Relaxed structures from a DFT study of Mo((CH3)3CN)2(N(CH3)2)2 adsorbed on Mo/N-terminated β-Mo2N(001)

They can include metastable forms and reference structures, such as a clean host or a free molecule. Learned potentials proposed many of the starting structures, and made any amorphous part.

A slab (C12H30Mo109N58), relaxed in rev-vdW-DF2 with the first 108 atoms held:
209
Lattice="12.7318 0 0 0 12.7318 0 0 0 30" pbc="T T F"
Mo 2.132 0 6
Mo 6.376 0 6
Mo 10.62 0 6
Mo 2.132 4.244 6
Mo 6.376 4.244 6
Mo 10.62 4.244 6
Mo 2.132 8.488 6
Mo 6.376 8.488 6
Mo 10.62 8.488 6
N 0.01 0 6.094
N 4.254 0 6.094
N 8.498 0 6.094
N 0.01 4.244 6.094
N 4.254 4.244 6.094
N 8.498 4.244 6.094
N 0.01 8.488 6.094
N 4.254 8.488 6.094
N 8.498 8.488 6.094
Mo 0.01 2.122 6.189
Mo 4.254 2.122 6.189
Mo 8.498 2.122 6.189
Mo 0.01 6.366 6.189
Mo 4.254 6.366 6.189
Mo 8.498 6.366 6.189
Mo 0.01 10.61 6.189
Mo 4.254 10.61 6.189
Mo 8.498 10.61 6.189
Mo 2.132 2.122 7.997
Mo 6.376 2.122 7.997
Mo 10.62 2.122 7.997
Mo 2.132 6.366 7.997
Mo 6.376 6.366 7.997
Mo 10.62 6.366 7.997
Mo 2.132 10.61 7.997
Mo 6.376 10.61 7.997
Mo 10.62 10.61 7.997
N 2.132 0 8.091
N 6.376 0 8.091
N 10.62 0 8.091
N 2.132 4.244 8.091
N 6.376 4.244 8.091
N 10.62 4.244 8.091
N 2.132 8.488 8.091
N 6.376 8.488 8.091
N 10.62 8.488 8.091
Mo 0.01 0 8.185
Mo 4.254 0 8.185
Mo 8.498 0 8.185
Mo 0.01 4.244 8.185
Mo 4.254 4.244 8.185
Mo 8.498 4.244 8.185
Mo 0.01 8.488 8.185
Mo 4.254 8.488 8.185
Mo 8.498 8.488 8.185
Mo 0.01 2.122 9.993
Mo 4.254 2.122 9.993
Mo 8.498 2.122 9.993
Mo 0.01 6.366 9.993
Mo 4.254 6.366 9.993
Mo 8.498 6.366 9.993
Mo 0.01 10.61 9.993
Mo 4.254 10.61 9.993
Mo 8.498 10.61 9.993
N 2.132 2.122 10.088
N 6.376 2.122 10.088
N 10.62 2.122 10.088
N 2.132 6.366 10.088
N 6.376 6.366 10.088
N 10.62 6.366 10.088
N 2.132 10.61 10.088
N 6.376 10.61 10.088
N 10.62 10.61 10.088
Mo 2.132 0 10.182
Mo 6.376 0 10.182
Mo 10.62 0 10.182
Mo 2.132 4.244 10.182
Mo 6.376 4.244 10.182
Mo 10.62 4.244 10.182
Mo 2.132 8.488 10.182
Mo 6.376 8.488 10.182
Mo 10.62 8.488 10.182
Mo 0.01 0 11.99
Mo 4.254 0 11.99
Mo 8.498 0 11.99
Mo 0.01 4.244 11.99
Mo 4.254 4.244 11.99
Mo 8.498 4.244 11.99
Mo 0.01 8.488 11.99
Mo 4.254 8.488 11.99
Mo 8.498 8.488 11.99
N 0.01 2.122 12.084
N 4.254 2.122 12.084
N 8.498 2.122 12.084
N 0.01 6.366 12.084
N 4.254 6.366 12.084
N 8.498 6.366 12.084
N 0.01 10.61 12.084
N 4.254 10.61 12.084
N 8.498 10.61 12.084
Mo 2.132 2.122 12.178
Mo 6.376 2.122 12.178
Mo 10.62 2.122 12.178
Mo 2.132 6.366 12.178
Mo 6.376 6.366 12.178
Mo 10.62 6.366 12.178
Mo 2.132 10.61 12.178
Mo 6.376 10.61 12.178
Mo 10.62 10.61 12.178
N 0.01 0 14.044
N 0.01 4.241 14.026
N 8.505 4.25 14.05
N 0.01 8.491 14.026
N 4.247 8.482 14.05
Mo 2.135 0 14.149
N 4.252 0 14.058
Mo 6.376 0 14.142
N 8.5 0 14.058
Mo 10.617 0 14.15
Mo 2.101 4.236 14.111
Mo 10.65 4.237 14.109
N 4.247 4.25 14.05
Mo 2.102 8.496 14.109
N 8.505 8.482 14.05
Mo 10.651 8.496 14.11
Mo 6.376 4.255 14.159
Mo 0.01 6.366 14.24
Mo 6.376 8.476 14.159
Mo 0.01 2.114 14.258
Mo 4.229 2.123 14.259
Mo 8.523 2.123 14.259
Mo 4.291 6.366 14.252
Mo 8.461 6.366 14.252
Mo 0.01 10.618 14.257
Mo 4.23 10.608 14.26
Mo 8.522 10.608 14.26
Mo 6.376 6.365 15.944
Mo 0.01 0 16.03
Mo 2.147 2.116 15.964
Mo 6.376 2.108 15.96
Mo 10.605 2.117 15.964
Mo 4.296 4.232 16.047
Mo 8.455 4.232 16.048
Mo 4.298 8.496 16.049
Mo 8.455 8.497 16.048
Mo 2.147 10.615 15.964
Mo 6.376 10.624 15.96
Mo 10.605 10.616 15.964
Mo 4.252 0 16.054
Mo 8.5 0 16.054
Mo 0.012 4.334 16.132
Mo 0.008 8.399 16.13
N 2.169 4.195 16.212
N 10.584 4.195 16.21
Mo 2.104 6.367 16.202
Mo 10.648 6.366 16.203
N 2.168 8.538 16.209
N 10.583 8.538 16.211
N 2.132 0.001 16.322
N 6.376 0 16.297
N 10.62 0.001 16.322
N 6.375 4.24 16.343
N 6.377 8.492 16.341
Mo 0.01 6.371 18.097
N 2.005 6.373 18.249
N 10.747 6.37 18.25
H 4.508 7.572 18.231
H 8.261 7.595 18.244
N 0.013 4.127 18.277
H 4.455 5.089 18.278
H 8.281 5.112 18.266
N 0.008 8.62 18.276
H 2.091 3.871 18.444
H 10.667 3.864 18.441
H 2.085 8.878 18.441
H 10.663 8.873 18.444
H 1.138 10.398 18.518
H 11.606 10.395 18.523
H 1.143 2.354 18.556
H 11.62 2.35 18.552
C 1.176 3.435 18.832
C 11.583 3.43 18.83
C 1.17 9.323 18.818
C 11.577 9.319 18.821
C 4.005 7.591 19.224
C 8.754 7.588 19.242
C 3.98 5.156 19.281
C 8.767 5.153 19.266
C 3.038 6.385 19.318
C 9.714 6.376 19.319
H 3.535 8.563 19.39
H 9.227 8.554 19.433
H 3.493 4.209 19.526
H 9.251 4.198 19.485
H 1.181 3.48 19.94
H 11.576 3.474 19.938
H 1.174 9.305 19.927
H 11.576 9.299 19.929
H 4.807 5.296 19.995
H 7.948 5.281 19.991
H 4.811 7.485 19.968
H 7.94 7.47 19.975
C 2.319 6.417 20.679
C 10.435 6.392 20.68
H 1.674 5.532 20.791
H 11.076 5.503 20.785
H 1.693 7.318 20.764
H 11.064 7.29 20.772
H 3.038 6.421 21.513
H 9.715 6.393 21.514

A slab (C12H30Mo109N58), relaxed in rev-vdW-DF2 with the first 108 atoms held:
209
Lattice="12.7318 0 0 0 12.7318 0 0 0 30" pbc="T T F"
Mo 2.132 0 6
Mo 6.376 0 6
Mo 10.62 0 6
Mo 2.132 4.244 6
Mo 6.376 4.244 6
Mo 10.62 4.244 6
Mo 2.132 8.488 6
Mo 6.376 8.488 6
Mo 10.62 8.488 6
N 0.01 0 6.094
N 4.254 0 6.094
N 8.498 0 6.094
N 0.01 4.244 6.094
N 4.254 4.244 6.094
N 8.498 4.244 6.094
N 0.01 8.488 6.094
N 4.254 8.488 6.094
N 8.498 8.488 6.094
Mo 0.01 2.122 6.189
Mo 4.254 2.122 6.189
Mo 8.498 2.122 6.189
Mo 0.01 6.366 6.189
Mo 4.254 6.366 6.189
Mo 8.498 6.366 6.189
Mo 0.01 10.61 6.189
Mo 4.254 10.61 6.189
Mo 8.498 10.61 6.189
Mo 2.132 2.122 7.997
Mo 6.376 2.122 7.997
Mo 10.62 2.122 7.997
Mo 2.132 6.366 7.997
Mo 6.376 6.366 7.997
Mo 10.62 6.366 7.997
Mo 2.132 10.61 7.997
Mo 6.376 10.61 7.997
Mo 10.62 10.61 7.997
N 2.132 0 8.091
N 6.376 0 8.091
N 10.62 0 8.091
N 2.132 4.244 8.091
N 6.376 4.244 8.091
N 10.62 4.244 8.091
N 2.132 8.488 8.091
N 6.376 8.488 8.091
N 10.62 8.488 8.091
Mo 0.01 0 8.185
Mo 4.254 0 8.185
Mo 8.498 0 8.185
Mo 0.01 4.244 8.185
Mo 4.254 4.244 8.185
Mo 8.498 4.244 8.185
Mo 0.01 8.488 8.185
Mo 4.254 8.488 8.185
Mo 8.498 8.488 8.185
Mo 0.01 2.122 9.993
Mo 4.254 2.122 9.993
Mo 8.498 2.122 9.993
Mo 0.01 6.366 9.993
Mo 4.254 6.366 9.993
Mo 8.498 6.366 9.993
Mo 0.01 10.61 9.993
Mo 4.254 10.61 9.993
Mo 8.498 10.61 9.993
N 2.132 2.122 10.088
N 6.376 2.122 10.088
N 10.62 2.122 10.088
N 2.132 6.366 10.088
N 6.376 6.366 10.088
N 10.62 6.366 10.088
N 2.132 10.61 10.088
N 6.376 10.61 10.088
N 10.62 10.61 10.088
Mo 2.132 0 10.182
Mo 6.376 0 10.182
Mo 10.62 0 10.182
Mo 2.132 4.244 10.182
Mo 6.376 4.244 10.182
Mo 10.62 4.244 10.182
Mo 2.132 8.488 10.182
Mo 6.376 8.488 10.182
Mo 10.62 8.488 10.182
Mo 0.01 0 11.99
Mo 4.254 0 11.99
Mo 8.498 0 11.99
Mo 0.01 4.244 11.99
Mo 4.254 4.244 11.99
Mo 8.498 4.244 11.99
Mo 0.01 8.488 11.99
Mo 4.254 8.488 11.99
Mo 8.498 8.488 11.99
N 0.01 2.122 12.084
N 4.254 2.122 12.084
N 8.498 2.122 12.084
N 0.01 6.366 12.084
N 4.254 6.366 12.084
N 8.498 6.366 12.084
N 0.01 10.61 12.084
N 4.254 10.61 12.084
N 8.498 10.61 12.084
Mo 2.132 2.122 12.178
Mo 6.376 2.122 12.178
Mo 10.62 2.122 12.178
Mo 2.132 6.366 12.178
Mo 6.376 6.366 12.178
Mo 10.62 6.366 12.178
Mo 2.132 10.61 12.178
Mo 6.376 10.61 12.178
Mo 10.62 10.61 12.178
N 8.497 4.244 14.036
N 0.012 8.493 14.044
N 4.253 8.493 14.042
N 0.012 12.727 14.043
N 4.253 12.727 14.042
Mo 6.396 0.015 14.091
N 8.498 -0.001 14.056
Mo 10.599 0.012 14.1
N 0.009 4.244 14.059
Mo 2.132 4.244 14.14
N 4.255 4.244 14.059
Mo 6.368 4.244 14.149
Mo 10.627 4.244 14.147
Mo 6.396 8.473 14.09
N 8.498 8.489 14.056
Mo 10.598 8.475 14.101
Mo 2.134 8.499 14.156
Mo 0.063 10.61 14.245
Mo 4.198 10.61 14.245
Mo 2.133 12.72 14.156
Mo 4.27 2.121 14.257
Mo 8.498 2.12 14.252
Mo 12.725 2.121 14.256
Mo 4.27 6.367 14.257
Mo 8.498 6.368 14.252
Mo 12.725 6.367 14.256
Mo 8.499 10.61 14.252
Mo 0.053 0.019 16.039
Mo 4.204 0.016 16.039
Mo 2.131 2.137 15.964
Mo 6.372 2.12 15.959
Mo 10.627 2.121 15.958
Mo 8.499 4.244 16.009
Mo 2.131 6.351 15.964
Mo 6.371 6.368 15.958
Mo 10.626 6.367 15.959
Mo 0.053 8.469 16.039
Mo 4.204 8.472 16.039
Mo 2.127 10.61 15.963
Mo 0.004 4.244 16.055
Mo 4.255 4.244 16.055
Mo 6.409 10.609 16.06
Mo 10.584 10.61 16.072
N 6.333 0.033 16.184
N 10.66 0.035 16.197
N 6.334 8.455 16.182
N 10.661 8.454 16.198
Mo 8.5 8.573 16.222
Mo 8.499 12.646 16.222
N 2.128 0.004 16.348
N 2.13 4.244 16.297
N 6.378 4.244 16.308
N 10.615 4.244 16.312
N 2.128 8.484 16.348
Mo 8.483 10.61 18.097
H 7.269 2.336 18.169
H 7.246 6.168 18.184
H 9.829 6.237 18.248
N 8.483 8.613 18.25
N 6.258 10.607 18.244
N 8.48 12.607 18.249
H 9.848 2.235 18.257
N 10.699 10.612 18.256
H 6.01 8.529 18.423
H 10.958 8.533 18.437
H 6.005 12.684 18.428
H 10.951 12.693 18.435
H 4.479 9.47 18.461
H 12.476 9.487 18.539
H 4.475 11.739 18.458
H 12.472 11.744 18.54
C 5.551 9.444 18.781
C 11.394 9.451 18.816
C 5.547 11.767 18.781
C 11.389 11.776 18.816
C 7.261 1.881 19.185
C 7.264 6.615 19.204
C 8.46 0.91 19.314
C 9.704 1.832 19.283
C 9.708 6.651 19.273
C 8.469 7.58 19.316
H 6.287 1.423 19.377
H 6.296 7.076 19.419
H 10.625 1.344 19.612
H 10.638 7.137 19.579
H 7.374 2.717 19.893
H 9.542 2.705 19.936
H 7.388 5.773 19.903
H 9.553 5.786 19.936
H 5.546 9.454 19.889
H 11.35 9.457 19.924
H 5.538 11.755 19.89
H 11.343 11.771 19.924
C 8.399 0.211 20.685
C 8.425 8.281 20.687
H 7.52 8.901 20.776
H 9.305 8.931 20.813
H 7.489 12.332 20.769
H 9.273 12.286 20.819
H 8.396 0.944 21.507
H 8.421 7.55 21.51

A slab (C12H30Mo109N58), relaxed in rev-vdW-DF2 with the first 108 atoms held:
209
Lattice="12.7318 0 0 0 12.7318 0 0 0 30" pbc="T T F"
Mo 2.132 0 6
Mo 6.376 0 6
Mo 10.62 0 6
Mo 2.132 4.244 6
Mo 6.376 4.244 6
Mo 10.62 4.244 6
Mo 2.132 8.488 6
Mo 6.376 8.488 6
Mo 10.62 8.488 6
N 0.01 0 6.094
N 4.254 0 6.094
N 8.498 0 6.094
N 0.01 4.244 6.094
N 4.254 4.244 6.094
N 8.498 4.244 6.094
N 0.01 8.488 6.094
N 4.254 8.488 6.094
N 8.498 8.488 6.094
Mo 0.01 2.122 6.189
Mo 4.254 2.122 6.189
Mo 8.498 2.122 6.189
Mo 0.01 6.366 6.189
Mo 4.254 6.366 6.189
Mo 8.498 6.366 6.189
Mo 0.01 10.61 6.189
Mo 4.254 10.61 6.189
Mo 8.498 10.61 6.189
Mo 2.132 2.122 7.997
Mo 6.376 2.122 7.997
Mo 10.62 2.122 7.997
Mo 2.132 6.366 7.997
Mo 6.376 6.366 7.997
Mo 10.62 6.366 7.997
Mo 2.132 10.61 7.997
Mo 6.376 10.61 7.997
Mo 10.62 10.61 7.997
N 2.132 0 8.091
N 6.376 0 8.091
N 10.62 0 8.091
N 2.132 4.244 8.091
N 6.376 4.244 8.091
N 10.62 4.244 8.091
N 2.132 8.488 8.091
N 6.376 8.488 8.091
N 10.62 8.488 8.091
Mo 0.01 0 8.185
Mo 4.254 0 8.185
Mo 8.498 0 8.185
Mo 0.01 4.244 8.185
Mo 4.254 4.244 8.185
Mo 8.498 4.244 8.185
Mo 0.01 8.488 8.185
Mo 4.254 8.488 8.185
Mo 8.498 8.488 8.185
Mo 0.01 2.122 9.993
Mo 4.254 2.122 9.993
Mo 8.498 2.122 9.993
Mo 0.01 6.366 9.993
Mo 4.254 6.366 9.993
Mo 8.498 6.366 9.993
Mo 0.01 10.61 9.993
Mo 4.254 10.61 9.993
Mo 8.498 10.61 9.993
N 2.132 2.122 10.088
N 6.376 2.122 10.088
N 10.62 2.122 10.088
N 2.132 6.366 10.088
N 6.376 6.366 10.088
N 10.62 6.366 10.088
N 2.132 10.61 10.088
N 6.376 10.61 10.088
N 10.62 10.61 10.088
Mo 2.132 0 10.182
Mo 6.376 0 10.182
Mo 10.62 0 10.182
Mo 2.132 4.244 10.182
Mo 6.376 4.244 10.182
Mo 10.62 4.244 10.182
Mo 2.132 8.488 10.182
Mo 6.376 8.488 10.182
Mo 10.62 8.488 10.182
Mo 0.01 0 11.99
Mo 4.254 0 11.99
Mo 8.498 0 11.99
Mo 0.01 4.244 11.99
Mo 4.254 4.244 11.99
Mo 8.498 4.244 11.99
Mo 0.01 8.488 11.99
Mo 4.254 8.488 11.99
Mo 8.498 8.488 11.99
N 0.01 2.122 12.084
N 4.254 2.122 12.084
N 8.498 2.122 12.084
N 0.01 6.366 12.084
N 4.254 6.366 12.084
N 8.498 6.366 12.084
N 0.01 10.61 12.084
N 4.254 10.61 12.084
N 8.498 10.61 12.084
Mo 2.132 2.122 12.178
Mo 6.376 2.122 12.178
Mo 10.62 2.122 12.178
Mo 2.132 6.366 12.178
Mo 6.376 6.366 12.178
Mo 10.62 6.366 12.178
Mo 2.132 10.61 12.178
Mo 6.376 10.61 12.178
Mo 10.62 10.61 12.178
N 4.26 0.004 14.04
N 0.02 4.245 14.046
N 4.252 4.239 14.04
N 8.497 8.486 14.035
N 8.496 12.73 14.043
N 0.014 0.005 14.058
N 8.496 4.247 14.075
Mo 10.614 4.237 14.104
Mo 6.384 4.26 14.084
N 0.007 8.491 14.06
Mo 2.133 8.49 14.145
N 4.254 8.488 14.062
Mo 6.367 8.476 14.149
Mo 6.391 12.72 14.059
Mo 2.151 0.004 14.158
Mo 10.588 0.01 14.152
Mo 0.043 2.123 14.243
Mo 8.525 2.135 14.226
Mo 2.137 4.235 14.156
Mo 10.627 8.485 14.151
Mo 4.221 2.124 14.254
Mo 4.278 6.364 14.265
Mo 8.489 6.364 14.256
Mo 12.73 6.369 14.256
Mo 0.004 10.613 14.259
Mo 4.269 10.616 14.27
Mo 8.5 10.607 14.251
Mo 6.389 10.617 15.949
Mo 0.031 0.003 16.05
Mo 2.086 2.131 15.953
Mo 10.519 2.129 16.022
Mo 0.041 4.258 16.042
Mo 4.208 4.258 16.044
Mo 2.127 6.375 15.961
Mo 6.4 6.353 15.97
Mo 10.612 6.359 15.961
Mo 8.499 8.504 16.009
Mo 2.12 10.594 15.967
Mo 10.62 10.61 15.966
Mo 4.19 0.014 16.056
Mo 6.41 2.091 16.096
Mo 0.019 8.484 16.058
Mo 4.254 8.491 16.058
N 6.36 12.679 16.138
Mo 8.574 0.096 16.152
N 6.33 4.272 16.195
N 10.659 4.262 16.218
Mo 8.5 4.116 16.257
N 2.122 4.246 16.346
N 2.136 8.482 16.311
N 6.377 8.49 16.301
N 10.622 8.492 16.305
N 2.108 12.725 16.331
N 10.682 12.726 16.266
H 3.82 1.246 17.907
H 7.503 6.747 17.948
N 6.482 1.976 18.137
H 9.823 6.566 18.098
Mo 8.403 2.176 18.222
N 8.489 4.16 18.229
H 7.433 10.652 18.23
H 9.942 10.858 18.21
H 4.254 3.554 18.32
N 8.54 12.479 18.282
H 6.47 12.162 18.458
H 11.19 3.428 18.714
C 7.408 11.67 18.714
H 10.628 12.465 18.666
H 4.731 12.604 18.711
C 4.341 0.895 18.831
H 6.342 5.642 18.797
C 9.748 11.822 18.771
C 7.284 6.199 18.895
C 9.77 6.087 19.103
C 5.432 1.928 19.173
C 8.472 5.263 19.2
C 4.746 3.3 19.284
H 10.665 5.475 19.261
H 5.469 4.085 19.528
H 3.564 0.853 19.611
N 9.857 2.061 19.607
H 11.972 2.096 19.599
C 11.109 2.794 19.608
H 7.156 6.967 19.675
H 9.771 6.917 19.829
H 7.43 11.477 19.806
H 9.643 11.508 19.826
H 3.953 3.289 20.047
H 6.431 0.55 20.547
C 6.034 1.573 20.544
H 11.213 3.432 20.512
C 8.319 4.762 20.646
H 8.811 0.678 20.813
C 9.715 1.301 20.832
H 6.85 2.263 20.802
H 7.362 4.238 20.774
H 9.129 4.075 20.915
H 10.591 0.646 21.013
H 5.268 1.643 21.331
H 8.333 5.613 21.343
H 9.636 1.979 21.708
